Relaxed structures from a DFT study of these cases:
- dimethylbis(methylcyclopentadienyl)hafnium adsorbed on a full inhibitor layer of aniline (bound by aniline + OH* → C6H6N* + H2O; 4.2 per nm²) on amorphous HfO2 with 6.7 OH per nm²
- the reaction [C6H6N]* + Hf(MeCp)2Me2 → Me* + [C6H6N]Hf(MeCp)2Me (Hf(MeCp)2Me2 = dimethylbis(methylcyclopentadienyl)hafnium) at a full inhibitor layer of aniline (bound by aniline + OH* → C6H6N* + H2O; 4.2 per nm²) on amorphous HfO2 with 6.7 OH per nm²
- the reaction O-H* + Hf(MeCp)2Me2 → O-Hf(MeCp)2Me* + CH4 (Hf(MeCp)2Me2 = dimethylbis(methylcyclopentadienyl)hafnium) at a full inhibitor layer of aniline (bound by aniline + OH* → C6H6N* + H2O; 4.2 per nm²) on amorphous HfO2 with 6.7 OH per nm²
- the reaction O-H* + Hf(MeCp)2Me2 → O-Hf(MeCp)Me2* + MeCpH (Hf(MeCp)2Me2 = dimethylbis(methylcyclopentadienyl)hafnium) at a full inhibitor layer of aniline (bound by aniline + OH* → C6H6N* + H2O; 4.2 per nm²) on amorphous HfO2 with 6.7 OH per nm²
- dimethylbis(methylcyclopentadienyl)hafnium adsorbed on a full inhibitor layer of aniline (bound by aniline + OH* → C6H6N* + H2O; 4.2 per nm²), less one molecule per cell, on amorphous HfO2 with 6.7 OH per nm²
- the reaction [C6H6N]* + Hf(MeCp)2Me2 → Me* + [C6H6N]Hf(MeCp)2Me (Hf(MeCp)2Me2 = dimethylbis(methylcyclopentadienyl)hafnium) at a full inhibitor layer of aniline (bound by aniline + OH* → C6H6N* + H2O; 4.2 per nm²), less one molecule per cell, on amorphous HfO2 with 6.7 OH per nm²
- the reaction O-H* + Hf(MeCp)2Me2 → O-Hf(MeCp)2Me* + CH4 (Hf(MeCp)2Me2 = dimethylbis(methylcyclopentadienyl)hafnium) at a full inhibitor layer of aniline (bound by aniline + OH* → C6H6N* + H2O; 4.2 per nm²), less one molecule per cell, on amorphous HfO2 with 6.7 OH per nm²
- the reaction O-H* + Hf(MeCp)2Me2 → O-Hf(MeCp)Me2* + MeCpH (Hf(MeCp)2Me2 = dimethylbis(methylcyclopentadienyl)hafnium) at a full inhibitor layer of aniline (bound by aniline + OH* → C6H6N* + H2O; 4.2 per nm²), less one molecule per cell, on amorphous HfO2 with 6.7 OH per nm²

They can include metastable forms and reference structures, such as a clean host or a free molecule. Learned potentials proposed many of the starting structures, and made any amorphous part.

A slab (C38H54Hf29N4O59), relaxed in r2SCAN+rVV10 with the first 49 atoms held:
184
Lattice="11.0452 0 0 -0.3012 10.8186 0 0 0 32.5" pbc="T T F"
H 3.936 6.808 6
O 4.147 7.473 6.655
H 0.503 1.544 7.021
H 2.618 3.776 7.005
O 1.034 0.885 7.479
O 1.971 3.436 7.627
H 6.892 8.544 7.691
O 1.544 9.102 7.869
O 9.528 8.735 8.066
Hf 3.057 7.979 8.209
H 4.377 10.627 8.22
O 2.018 6.307 8.3
O 4.565 9.685 8.312
O 6.901 8.257 8.61
Hf -0.088 9.996 8.559
O 10.165 4.413 8.75
Hf 2.333 1.742 8.914
O 4.261 1.958 8.916
Hf 1.026 4.792 8.981
H 6.879 6.044 8.958
O 9.872 0.572 9.287
O 6.962 5.309 9.578
O 7.571 2.533 9.751
Hf 8.725 8.243 9.782
O 1.72 0.124 9.932
Hf 5.617 9.168 10.042
O 1.548 3.061 10.13
Hf 8.717 4.309 10.109
O 3.958 7.954 10.117
Hf 5.618 2.347 10.356
O 9.403 6.454 10.389
O 10.53 9.066 10.431
O 5.564 0.263 10.567
Hf 8.797 1.012 10.78
O 7.66 9.826 10.836
O 0.983 5.385 10.872
O 5.046 4.194 10.951
O 6.887 7.56 10.973
O 9.74 2.813 11.216
Hf 6.206 5.764 11.69
O 1.466 8.172 11.661
Hf 0.733 10.249 11.7
Hf -0.152 6.857 11.828
Hf 0.517 3.438 11.92
O 7.726 4.499 11.956
O 4.279 2.079 12.061
O 6.846 1.814 12.203
Hf 3.387 7.977 12.179
O 5.192 9.052 12.168
O 9.964 0.18 12.257
O 1.001 1.505 12.372
O 4.144 6.127 12.368
O 10.3 5.04 12.62
O 2.785 10.178 12.559
Hf 5.163 0.312 12.655
Hf 4.033 3.951 12.767
O 9.395 8.093 12.761
Hf 7.368 8.718 12.764
O 2.059 4.107 13.21
O 5.794 4.39 13.545
O 6.725 6.904 13.474
O 6.642 10.475 13.538
Hf 7.432 3.158 13.598
O 0.415 9.902 13.73
O 0.376 6.896 13.942
Hf 10.715 1.041 13.99
O -0.081 3.125 14.231
O 8.794 1.711 14.287
O 3.006 8.115 14.266
O 4.37 0.25 14.536
Hf 10.316 5.155 14.595
O 3.845 3.06 14.73
Hf 10.089 8.587 14.725
Hf 2.247 10.11 14.729
O 8.361 4.627 14.816
O 7.982 8.819 14.786
O 6.4 2.012 14.977
O 1.547 1.188 15.072
Hf 1.855 3.207 15.095
Hf 7.86 0.143 15.203
H 5.603 4.708 15.303
Hf 7.373 6.478 15.326
O 9.611 10.544 15.424
Hf 1.923 6.952 15.509
O 9.421 6.797 15.591
O 0.994 5.017 15.728
O 0.962 8.638 15.891
Hf 4.732 1.674 15.971
O 5.88 5.195 16.106
O 6.39 0.164 16.643
H 7.564 3.25 16.731
O 3.344 6.282 16.684
N 3.115 10.695 16.796
H 5.621 7.63 16.9
N 6.639 7.636 16.898
H 3.947 10.118 16.939
H 0.754 0.094 17
O 2.832 3.077 16.996
H 6.191 10.51 17.491
H 9.785 2.634 17.636
C 7.65 2.807 17.713
H 2.361 2.699 17.75
Hf 4.312 4.927 17.827
N 5.214 2.751 17.887
H 9.078 7.319 17.919
C 0.956 10.735 17.938
C 7.123 8.218 18.032
C 2.352 10.653 17.987
H 1.065 6.347 18.107
C 8.89 2.464 18.229
H 0.904 4.07 18.292
H 0.21 7.903 18.364
H 1.981 7.851 18.415
C 6.495 2.551 18.46
H 6.784 5.195 18.455
C 8.433 7.98 18.487
H 4.535 2.409 18.574
C 1.07 7.301 18.637
H 5.252 9.111 18.562
C 6.301 9.033 18.837
N 5.949 5.545 18.92
H 10.165 10.519 18.992
C 0.199 10.502 19.072
C 2.959 10.469 19.239
C 0.624 3.794 19.297
H 4.041 10.487 19.316
O 3.229 4.986 19.44
C 9.002 1.922 19.505
H 1.665 1.859 19.659
H 1.054 7.083 19.703
C 8.853 8.481 19.708
C 6.615 2.049 19.752
H 9.968 1.664 19.9
H 10.422 5.541 19.91
C 1.035 2.656 20.015
C 6.749 9.557 20.037
H 9.843 8.225 20.063
C 10.898 4.605 20.16
C 6.269 5.901 20.221
C 7.864 1.753 20.273
H 5.724 1.894 20.348
H 4.737 7.378 20.348
C 0.805 10.222 20.288
H 7.908 4.515 20.429
C 2.191 10.24 20.375
C 8.033 9.289 20.488
H 6.069 10.139 20.649
H 3.653 2.121 20.722
C 7.344 5.307 20.911
C 5.554 6.907 20.88
Hf 2.21 4.539 21.094
H 0.201 10.032 21.165
H 7.944 1.368 21.284
C 0.487 2.736 21.334
H 2.686 10.085 21.329
C 10.783 3.924 21.388
H 8.372 9.657 21.448
C 3.609 2.834 21.552
H 0.405 7.931 21.582
H 4.599 3.291 21.666
H 3.057 7.457 21.732
C 5.92 7.339 22.144
H 10.228 4.266 22.244
C 7.669 5.712 22.196
H 10.331 6.707 22.189
C 2.722 6.628 22.337
H 1.466 1.146 22.407
H 10.751 1.052 22.394
C 0.556 1.74 22.445
C 0.199 7.263 22.416
H 3.417 2.252 22.456
H 5.361 8.141 22.616
H 8.473 5.215 22.726
C 1.367 6.375 22.687
H 4.593 5.506 22.813
C 6.973 6.743 22.823
C 3.528 5.616 22.911
H -0.015 7.888 23.289
H 0.512 2.24 23.415
C 1.361 5.213 23.496
C 2.677 4.741 23.62
H 7.245 7.067 23.82
H 0.486 4.768 23.945
H 2.99 3.86 24.158

A slab (C37H50Hf29N4O59), relaxed in r2SCAN+rVV10 with the first 49 atoms held:
179
Lattice="11.0452 0 0 -0.3012 10.8186 0 0 0 32.5" pbc="T T F"
H 3.936 6.808 6
O 4.147 7.473 6.655
H 0.503 1.544 7.021
H 2.618 3.776 7.005
O 1.034 0.885 7.479
O 1.971 3.436 7.627
H 6.892 8.544 7.691
O 1.544 9.102 7.869
O 9.528 8.735 8.066
Hf 3.057 7.979 8.209
H 4.377 10.627 8.22
O 2.018 6.307 8.3
O 4.565 9.685 8.312
O 6.901 8.257 8.61
Hf -0.088 9.996 8.559
O 10.165 4.413 8.75
Hf 2.333 1.742 8.914
O 4.261 1.958 8.916
Hf 1.026 4.792 8.981
H 6.879 6.044 8.958
O 9.872 0.572 9.287
O 6.962 5.309 9.578
O 7.571 2.533 9.751
Hf 8.725 8.243 9.782
O 1.72 0.124 9.932
Hf 5.617 9.168 10.042
O 1.548 3.061 10.13
Hf 8.717 4.309 10.109
O 3.958 7.954 10.117
Hf 5.618 2.347 10.356
O 9.403 6.454 10.389
O 10.53 9.066 10.431
O 5.564 0.263 10.567
Hf 8.797 1.012 10.78
O 7.66 9.826 10.836
O 0.983 5.385 10.872
O 5.046 4.194 10.951
O 6.887 7.56 10.973
O 9.74 2.813 11.216
Hf 6.206 5.764 11.69
O 1.466 8.172 11.661
Hf 0.733 10.249 11.7
Hf -0.152 6.857 11.828
Hf 0.517 3.438 11.92
O 7.726 4.499 11.956
O 4.279 2.079 12.061
O 6.846 1.814 12.203
Hf 3.387 7.977 12.179
O 5.192 9.052 12.168
O 9.975 0.189 12.248
O 1.012 1.508 12.388
O 4.143 6.121 12.374
O 2.78 10.174 12.548
Hf 5.191 0.313 12.642
O 10.29 5.03 12.601
Hf 4.031 3.943 12.772
O 9.384 8.108 12.764
Hf 7.357 8.689 12.775
O 2.063 4.092 13.221
O 6.721 6.888 13.472
Hf 7.435 3.17 13.599
O 5.782 4.361 13.57
O 6.658 10.458 13.553
O 0.412 9.903 13.73
O 0.381 6.899 13.899
Hf 10.716 1.042 13.989
O -0.084 3.119 14.235
O 8.796 1.718 14.276
O 2.996 8.132 14.26
O 4.356 0.279 14.492
Hf 10.316 5.148 14.57
Hf 10.085 8.593 14.723
Hf 2.242 10.117 14.717
O 3.836 3.045 14.788
O 8.343 4.652 14.829
O 7.938 8.753 14.838
O 6.418 1.96 14.976
O 1.534 1.177 15.128
Hf 1.842 3.204 15.121
Hf 7.868 0.148 15.217
H 5.523 4.928 15.284
Hf 7.437 6.532 15.376
O 9.588 10.531 15.393
O 9.484 6.785 15.538
Hf 1.888 6.98 15.485
O 0.984 5.039 15.693
O 0.915 8.638 15.909
Hf 4.762 1.636 15.954
O 5.799 5.39 16.103
H 4.134 9.977 16.602
O 6.409 0.059 16.668
H 7.415 3.568 16.723
N 3.27 10.513 16.707
O 3.215 6.385 16.77
H 9.61 2.508 17.099
O 2.703 3.233 17.053
N 7.219 7.401 17.253
C 7.543 2.864 17.532
H 9.916 7.482 17.506
H 6.27 7.259 17.593
H 6.282 10.668 17.596
H 1.125 0.146 17.664
C 8.77 2.245 17.737
H 2.17 3.05 17.839
Hf 4.164 4.962 17.804
N 5.13 2.802 17.855
H 0.6 4.511 17.995
C 2.842 10.335 18.032
C 6.435 2.491 18.3
C 9.363 7.942 18.31
C 7.957 7.963 18.272
C 1.539 10.646 18.418
H 6.638 5.205 18.531
H 4.478 2.448 18.562
H 4.736 9.585 18.703
C 8.931 1.317 18.761
H 9.867 0.794 18.897
H 0.903 2.014 19.008
C 0.261 4.15 18.956
N 5.782 5.548 18.963
C 3.729 9.852 19.003
C 6.634 1.672 19.414
O 3.031 5.001 19.371
H 0.085 8.303 19.431
C 10.05 8.38 19.43
H 6.221 8.502 19.402
C 7.302 8.503 19.393
C 0.444 2.861 19.494
C 7.876 1.101 19.64
C 1.156 10.493 19.741
H 10.397 5.987 19.84
C 10.678 4.949 19.938
H 3.12 1.915 19.978
H 0.139 10.722 20.019
H 5.793 1.439 20.061
C 6.036 5.852 20.29
C 3.338 9.713 20.325
H 4.464 7.285 20.39
H 8.009 0.443 20.485
H 7.678 4.478 20.523
C 7.993 8.902 20.521
C 9.38 8.861 20.55
C 2.04 10.028 20.704
C 10.928 2.834 20.808
C 3.135 2.478 20.919
Hf 1.901 4.365 20.864
C 5.277 6.831 20.944
C 10.412 4.118 21.048
C 7.086 5.251 21.004
H 4.156 2.848 21.084
H 4.058 9.37 21.06
H 10.125 0.933 21.407
H 7.437 9.23 21.392
H 9.921 9.172 21.435
H 2.935 1.746 21.704
H 1.727 9.927 21.737
C 10.818 1.696 21.771
H 2.931 7.098 21.923
H 0.733 1.212 21.953
H 9.919 4.42 21.956
H 0.401 7.701 21.975
C 5.588 7.238 22.23
C 7.37 5.645 22.305
C 2.603 6.187 22.397
H 10.241 6.512 22.445
H 4.45 4.941 22.543
H 10.431 2.054 22.727
C 3.395 5.063 22.728
C 0.163 6.937 22.714
H 4.995 8.011 22.71
C 1.264 5.934 22.783
H 8.168 5.156 22.851
C 6.639 6.652 22.927
C 2.541 4.104 23.318
C 1.238 4.641 23.361
H 2.836 3.128 23.668
H 0.04 7.437 23.681
H 0.366 4.147 23.765
H 6.874 6.962 23.938

A slab (C38H54Hf29N4O59), relaxed in r2SCAN+rVV10 with the first 49 atoms held:
184
Lattice="11.0452 0 0 -0.3012 10.8186 0 0 0 32.5" pbc="T T F"
H 3.936 6.808 6
O 4.147 7.473 6.655
H 0.503 1.544 7.021
H 2.618 3.776 7.005
O 1.034 0.885 7.479
O 1.971 3.436 7.627
H 6.892 8.544 7.691
O 1.544 9.102 7.869
O 9.528 8.735 8.066
Hf 3.057 7.979 8.209
H 4.377 10.627 8.22
O 2.018 6.307 8.3
O 4.565 9.685 8.312
O 6.901 8.257 8.61
Hf -0.088 9.996 8.559
O 10.165 4.413 8.75
Hf 2.333 1.742 8.914
O 4.261 1.958 8.916
Hf 1.026 4.792 8.981
H 6.879 6.044 8.958
O 9.872 0.572 9.287
O 6.962 5.309 9.578
O 7.571 2.533 9.751
Hf 8.725 8.243 9.782
O 1.72 0.124 9.932
Hf 5.617 9.168 10.042
O 1.548 3.061 10.13
Hf 8.717 4.309 10.109
O 3.958 7.954 10.117
Hf 5.618 2.347 10.356
O 9.403 6.454 10.389
O 10.53 9.066 10.431
O 5.564 0.263 10.567
Hf 8.797 1.012 10.78
O 7.66 9.826 10.836
O 0.983 5.385 10.872
O 5.046 4.194 10.951
O 6.887 7.56 10.973
O 9.74 2.813 11.216
Hf 6.206 5.764 11.69
O 1.466 8.172 11.661
Hf 0.733 10.249 11.7
Hf -0.152 6.857 11.828
Hf 0.517 3.438 11.92
O 7.726 4.499 11.956
O 4.279 2.079 12.061
O 6.846 1.814 12.203
Hf 3.387 7.977 12.179
O 5.192 9.052 12.168
O 9.966 0.181 12.257
O 1.002 1.504 12.376
O 4.144 6.129 12.369
O 10.298 5.042 12.618
O 2.786 10.181 12.562
Hf 5.164 0.313 12.657
Hf 4.031 3.946 12.762
O 9.388 8.101 12.755
Hf 7.366 8.719 12.759
O 2.06 4.104 13.204
O 5.792 4.382 13.537
O 6.726 6.901 13.467
O 6.647 10.472 13.542
Hf 7.438 3.167 13.599
O 0.421 9.901 13.737
O 0.356 6.91 13.937
Hf 10.716 1.042 13.994
O -0.085 3.127 14.23
O 8.795 1.71 14.292
O 3.006 8.119 14.267
O 4.378 0.248 14.542
Hf 10.299 5.157 14.591
O 3.847 3.044 14.717
Hf 10.086 8.583 14.719
Hf 2.251 10.123 14.74
O 8.343 4.652 14.806
O 7.972 8.793 14.8
O 6.414 2.014 14.981
O 1.543 1.187 15.083
Hf 1.862 3.209 15.093
Hf 7.853 0.15 15.209
H 5.63 4.723 15.253
Hf 7.351 6.555 15.332
O 9.6 10.535 15.416
Hf 1.923 6.957 15.501
O 9.412 6.804 15.605
O 1.007 5.024 15.683
O 0.956 8.625 15.913
Hf 4.75 1.679 15.98
O 5.857 5.231 16.061
O 6.396 0.204 16.658
H 7.629 3.279 16.716
O 3.292 6.346 16.764
H 5.381 7.579 16.79
N 6.388 7.729 16.787
N 3.106 10.724 16.806
O 2.859 3.166 16.984
H 3.927 10.135 16.965
H 0.43 10.789 17.06
H 6.108 10.47 17.465
C 7.721 2.893 17.723
H 9.867 2.925 17.708
H -0.037 7.308 17.739
H 8.86 7.781 17.721
H 2.345 2.918 17.775
Hf 4.319 4.922 17.802
N 5.279 2.745 17.88
H 0.655 5.688 17.892
C 6.795 8.338 17.939
C 0.965 10.753 17.997
C 2.363 10.76 18.014
C 8.975 2.702 18.291
H 6.823 5.236 18.295
C 8.143 8.305 18.341
C 0.09 6.463 18.423
C 6.565 2.602 18.459
H 4.603 2.408 18.572
H 4.826 8.943 18.56
H 10.148 6.059 18.659
N 6.016 5.556 18.825
C 5.886 8.985 18.802
H 2.881 7.138 18.991
H 10.21 10.616 19.124
H 0.974 3.459 19.192
H 1.95 8.588 19.223
C 0.246 10.636 19.175
H 4.388 0.037 19.296
C 3.005 10.781 19.261
H 2.321 2.276 19.368
O 3.277 4.942 19.422
C 9.104 2.245 19.599
C 0.817 6.873 19.64
C 2.125 7.588 19.633
C 8.534 8.803 19.573
C 6.705 2.158 19.773
C 1.568 2.859 19.902
H 9.561 8.662 19.89
H 10.08 2.118 20.039
C 6.304 9.531 20.009
H 8.265 4.76 20.069
C 6.417 5.872 20.109
C 7.959 1.988 20.338
H 5.815 1.957 20.36
H 0.902 2.151 20.377
C 7.627 9.439 20.413
C 0.893 10.541 20.4
C 2.276 10.659 20.438
H 4.708 7.065 20.477
C 7.622 5.403 20.662
H 5.573 9.989 20.668
C 0.422 6.698 20.923
C 5.615 6.686 20.915
C 2.487 7.678 21.076
Hf 2.353 4.467 21.181
H 10.506 6.328 21.236
H 10.514 4.234 21.313
H 0.324 10.401 21.311
H 8.04 1.662 21.369
H 7.938 9.814 21.38
H 2.794 10.631 21.39
H 4.032 1.816 21.502
H 5.372 4.156 21.548
H 3.376 8.151 21.462
C 1.48 7.158 21.82
C 7.967 5.706 21.972
C 3.812 2.666 22.129
C 4.516 3.895 22.149
C 0.251 4.182 22.076
C 5.985 7.021 22.204
H 8.872 5.282 22.388
H 0.194 3.175 22.499
H 1.305 1.22 22.625
C 7.16 6.525 22.756
H 5.352 7.684 22.788
H -0.03 4.868 22.885
H 1.423 7.145 22.901
C 2.778 2.714 23.097
C 3.88 4.726 23.102
H 4.173 5.733 23.35
C 1.862 1.602 23.481
C 2.817 3.995 23.68
H 7.442 6.767 23.773
H 2.43 0.769 23.905
H 1.143 1.931 24.231
H 2.125 4.356 24.428

A slab (C32H46Hf29N4O59), relaxed in r2SCAN+rVV10 with the first 49 atoms held:
170
Lattice="11.0452 0 0 -0.3012 10.8186 0 0 0 32.5" pbc="T T F"
H 3.936 6.808 6
O 4.147 7.473 6.655
H 0.503 1.544 7.021
H 2.618 3.776 7.005
O 1.034 0.885 7.479
O 1.971 3.436 7.627
H 6.892 8.544 7.691
O 1.544 9.102 7.869
O 9.528 8.735 8.066
Hf 3.057 7.979 8.209
H 4.377 10.627 8.22
O 2.018 6.307 8.3
O 4.565 9.685 8.312
O 6.901 8.257 8.61
Hf -0.088 9.996 8.559
O 10.165 4.413 8.75
Hf 2.333 1.742 8.914
O 4.261 1.958 8.916
Hf 1.026 4.792 8.981
H 6.879 6.044 8.958
O 9.872 0.572 9.287
O 6.962 5.309 9.578
O 7.571 2.533 9.751
Hf 8.725 8.243 9.782
O 1.72 0.124 9.932
Hf 5.617 9.168 10.042
O 1.548 3.061 10.13
Hf 8.717 4.309 10.109
O 3.958 7.954 10.117
Hf 5.618 2.347 10.356
O 9.403 6.454 10.389
O 10.53 9.066 10.431
O 5.564 0.263 10.567
Hf 8.797 1.012 10.78
O 7.66 9.826 10.836
O 0.983 5.385 10.872
O 5.046 4.194 10.951
O 6.887 7.56 10.973
O 9.74 2.813 11.216
Hf 6.206 5.764 11.69
O 1.466 8.172 11.661
Hf 0.733 10.249 11.7
Hf -0.152 6.857 11.828
Hf 0.517 3.438 11.92
O 7.726 4.499 11.956
O 4.279 2.079 12.061
O 6.846 1.814 12.203
Hf 3.387 7.977 12.179
O 5.192 9.052 12.168
O 9.977 0.184 12.245
O 1.011 1.507 12.373
O 4.149 6.123 12.377
Hf 5.168 0.303 12.643
O 10.292 5.035 12.601
O 2.785 10.184 12.551
Hf 4.038 3.939 12.777
O 9.382 8.11 12.762
Hf 7.359 8.692 12.767
O 2.073 4.099 13.216
O 6.725 6.887 13.469
O 6.658 10.462 13.532
Hf 7.452 3.167 13.593
O 5.791 4.356 13.572
O 0.421 9.9 13.732
O 0.365 6.912 13.903
Hf 10.722 1.043 13.979
O -0.082 3.124 14.217
O 8.806 1.715 14.276
O 2.98 8.135 14.259
O 4.386 0.213 14.526
Hf 10.306 5.151 14.574
Hf 10.08 8.598 14.727
Hf 2.236 10.125 14.75
O 3.846 3.034 14.802
O 8.347 4.637 14.833
O 7.941 8.762 14.829
O 6.455 1.97 14.988
O 1.541 1.183 15.09
Hf 1.842 3.212 15.112
Hf 7.869 0.138 15.193
H 5.609 4.832 15.245
Hf 7.43 6.532 15.363
O 9.595 10.539 15.382
Hf 1.865 6.981 15.475
O 9.47 6.791 15.557
O 0.97 5.047 15.68
O 0.917 8.65 15.923
Hf 4.802 1.611 15.955
O 5.834 5.304 16.08
O 6.448 0.16 16.686
O 3.23 6.374 16.718
N 3.156 10.67 16.801
H 7.563 3.092 16.934
H 3.942 10.026 16.913
O 2.647 3.301 17.032
N 7.035 7.489 17.151
H 0.947 0.611 17.368
H 6.129 7.209 17.522
H 9.669 7.963 17.498
H 6.269 10.482 17.517
Hf 4.219 4.925 17.646
N 5.086 2.737 17.846
H 2.096 3.254 17.826
C 7.519 2.877 17.996
C 7.621 8.365 18.035
C 2.905 0.087 18.081
C 9.01 8.554 18.121
C 1.591 0.543 18.236
H 9.637 2.995 18.278
H 4.324 2.44 18.46
C 6.277 2.683 18.608
H 6.616 5.356 18.646
C 8.677 2.829 18.754
H 0.158 5.112 18.836
N 5.694 5.71 18.89
H 5.75 8.887 18.94
C 6.818 9.077 18.951
C 9.556 9.373 19.098
H 4.422 10.432 19.132
H 10.632 9.451 19.164
C 3.396 10.768 19.23
O 3.14 4.835 19.268
H 1.507 7.842 19.324
C 1.104 0.867 19.496
H 0.074 1.193 19.589
H 0.284 3.594 19.734
C 0.208 4.681 19.848
H 3.934 7.45 19.825
C 7.372 9.885 19.932
C 6.22 2.471 19.988
C 8.751 10.043 20.012
C 8.618 2.597 20.124
C 5.735 6.306 20.126
H 10.306 4.899 20.346
C 1.433 7.603 20.397
C 3.199 0.26 20.486
H 5.251 2.366 20.465
C 4.725 7.2 20.526
C 1.897 0.724 20.629
H 6.721 10.382 20.642
C 7.386 2.427 20.737
H 9.524 2.571 20.709
H 7.606 5.419 20.71
Hf 2.057 5.497 20.731
H 0.366 7.652 20.654
H 9.19 10.66 20.786
H 1.928 8.411 20.94
C 6.817 6.105 21.004
H 3.836 0.136 21.355
H 1.501 0.945 21.612
C 4.818 7.884 21.731
H 7.329 2.265 21.808
H 0.116 2.537 22.034
H 4.038 8.591 21.992
H 2.907 2.917 22.245
C 6.891 6.784 22.208
H 10.133 3.841 22.63
C 2.548 3.888 22.558
C 5.892 7.681 22.587
H 4.421 5.104 22.677
C 0.021 3.304 22.803
C 1.189 4.23 22.797
C 3.348 5.034 22.792
H 7.744 6.619 22.858
C 1.163 5.594 23.168
C 2.483 6.09 23.166
H 0.27 6.164 23.387
H 2.781 7.101 23.39
H 5.962 8.218 23.525
H -0.061 2.794 23.768

A slab (C38H54Hf29N4O59), relaxed in r2SCAN+rVV10 with the first 49 atoms held:
184
Lattice="11.0452 0 0 -0.3012 10.8186 0 0 0 32.5" pbc="T T F"
H 3.936 6.808 6
O 4.147 7.473 6.655
H 0.503 1.544 7.021
H 2.618 3.776 7.005
O 1.034 0.885 7.479
O 1.971 3.436 7.627
H 6.892 8.544 7.691
O 1.544 9.102 7.87
O 9.528 8.735 8.066
Hf 3.057 7.979 8.209
H 4.377 10.627 8.22
O 2.018 6.307 8.3
O 4.565 9.685 8.312
O 6.901 8.257 8.61
Hf -0.088 9.996 8.559
O 10.165 4.413 8.75
Hf 2.333 1.742 8.914
O 4.261 1.958 8.916
Hf 1.026 4.792 8.981
H 6.879 6.044 8.958
O 9.872 0.572 9.287
O 6.962 5.309 9.578
O 7.571 2.533 9.751
Hf 8.725 8.243 9.782
O 1.72 0.124 9.932
Hf 5.617 9.168 10.042
O 1.548 3.061 10.13
Hf 8.717 4.309 10.109
O 3.958 7.954 10.117
Hf 5.618 2.347 10.356
O 9.403 6.454 10.389
O 10.53 9.066 10.431
O 5.564 0.263 10.567
Hf 8.797 1.012 10.78
O 7.66 9.826 10.836
O 0.983 5.385 10.872
O 5.046 4.194 10.951
O 6.887 7.56 10.973
O 9.74 2.813 11.216
Hf 6.206 5.764 11.69
O 1.466 8.172 11.661
Hf 0.733 10.249 11.7
Hf -0.152 6.857 11.828
Hf 0.517 3.438 11.92
O 7.726 4.499 11.956
O 4.279 2.079 12.061
O 6.846 1.814 12.203
Hf 3.387 7.977 12.179
O 5.192 9.052 12.168
O 9.962 0.181 12.262
O 4.176 6.114 12.334
O 0.998 1.483 12.352
O 2.792 10.176 12.538
Hf 5.16 0.299 12.634
O 10.286 5.031 12.588
Hf 4.039 3.99 12.801
O 9.397 8.098 12.797
Hf 7.37 8.677 12.762
O 2.084 3.921 13.151
O 6.741 6.873 13.474
O 6.693 10.449 13.513
Hf 7.484 3.141 13.584
O 5.795 4.287 13.626
O 0.442 9.908 13.72
O 0.39 6.861 13.897
Hf 10.79 1.067 13.987
O -0.058 3.147 14.213
O 3.014 8.121 14.243
O 8.861 1.745 14.276
O 4.416 0.135 14.52
Hf 10.24 5.14 14.572
Hf 10.166 8.597 14.744
O 8.289 4.699 14.834
Hf 2.233 10.077 14.757
H 5.751 4.949 14.943
O 7.919 8.732 14.887
O 6.53 1.881 15.013
O 3.207 5.245 15.019
O 1.582 1.211 15.113
O 3.886 2.865 15.112
Hf 1.868 3.336 15.136
Hf 7.919 0.148 15.156
Hf 7.497 6.664 15.407
Hf 1.918 6.801 15.356
O 9.624 10.523 15.36
O 9.51 6.826 15.604
O 0.757 5.03 15.802
O 0.958 8.62 15.838
O 5.845 5.38 15.875
Hf 4.909 1.405 16.003
O 6.578 0.033 16.726
H 4.061 9.726 16.689
Hf 4.156 4.784 16.848
N 3.319 10.423 16.79
H 7.34 3.65 16.941
H 8.883 9.174 17.043
O 2.393 3.579 17.219
O 2.931 6.545 17.153
N 7.078 7.236 17.396
H 6.39 10.282 17.497
H 1.694 4.085 17.659
H 1.526 0.855 17.813
N 4.945 2.809 17.763
C 7.374 3.057 17.847
H 6.364 6.651 17.818
H 9.513 3.085 17.957
H 2.7 6.845 18.043
H 0.092 7.52 18.008
C 8.666 8.955 18.076
C 2.967 10.469 18.147
H 4.184 2.577 18.403
C 6.184 2.599 18.422
C 8.596 2.726 18.417
H 9.609 5.595 18.362
C 7.714 7.969 18.384
C 2.157 0.394 18.567
C 0.244 6.85 18.846
H 4.632 9.269 18.817
H 10.125 10.347 18.763
C 4.729 5.52 18.912
C 10.435 5.77 19.042
H 4.706 6.597 19.117
C 9.371 9.628 19.062
C 3.772 9.86 19.124
H 5.668 5.114 19.304
H 3.927 5.097 19.541
C 6.246 1.856 19.605
C 8.653 1.961 19.578
H 1.905 7.984 19.598
C 1.283 7.101 19.732
C 7.467 7.739 19.754
C 1.89 0.551 19.92
H 9.608 1.694 20.013
H 6.752 6.973 20.034
H 5.326 1.508 20.063
H 1.032 1.142 20.226
C 7.471 1.539 20.174
C 10.619 4.97 20.167
H 9.926 4.162 20.37
C 9.137 9.366 20.405
C 3.5 10.033 20.475
C 8.168 8.423 20.736
C 1.512 6.269 20.847
C 2.409 10.791 20.884
H 2.669 3.495 21.006
H 7.501 0.94 21.077
C 0.61 5.213 21.056
H 5.299 4.014 21.223
H 4.165 9.593 21.21
H 9.703 9.875 21.176
H 2.974 7.402 21.465
N 2.559 6.512 21.713
H 5.367 7.702 21.831
H 7.968 8.198 21.779
H 2.509 0.121 21.938
C 3.255 3.438 21.913
H 0.711 4.613 21.95
C 4.644 3.714 22.025
H 0.704 2.683 22.695
C 5.19 7.425 22.86
C 2.764 3.067 23.184
H 6.74 5.867 23.191
Hf 3.58 5.554 23.27
C 5.014 3.493 23.37
C 1.41 2.531 23.512
H 3.454 8.69 23.47
C 5.911 6.442 23.576
H 1.472 1.453 23.69
C 4.194 7.945 23.721
H 6.006 3.603 23.775
C 3.855 3.14 24.092
H 0.982 5.134 24.238
H 0.997 2.982 24.415
C 1.848 5.619 24.703
C 5.366 6.345 24.883
H 1.553 6.654 24.903
C 4.303 7.277 24.961
H 3.803 2.923 25.149
H 6.469 4.668 25.664
H 2.007 5.13 25.67
H 3.68 7.442 25.827
C 5.868 5.507 26.014
H 5.048 5.112 26.617
H 6.501 6.104 26.676
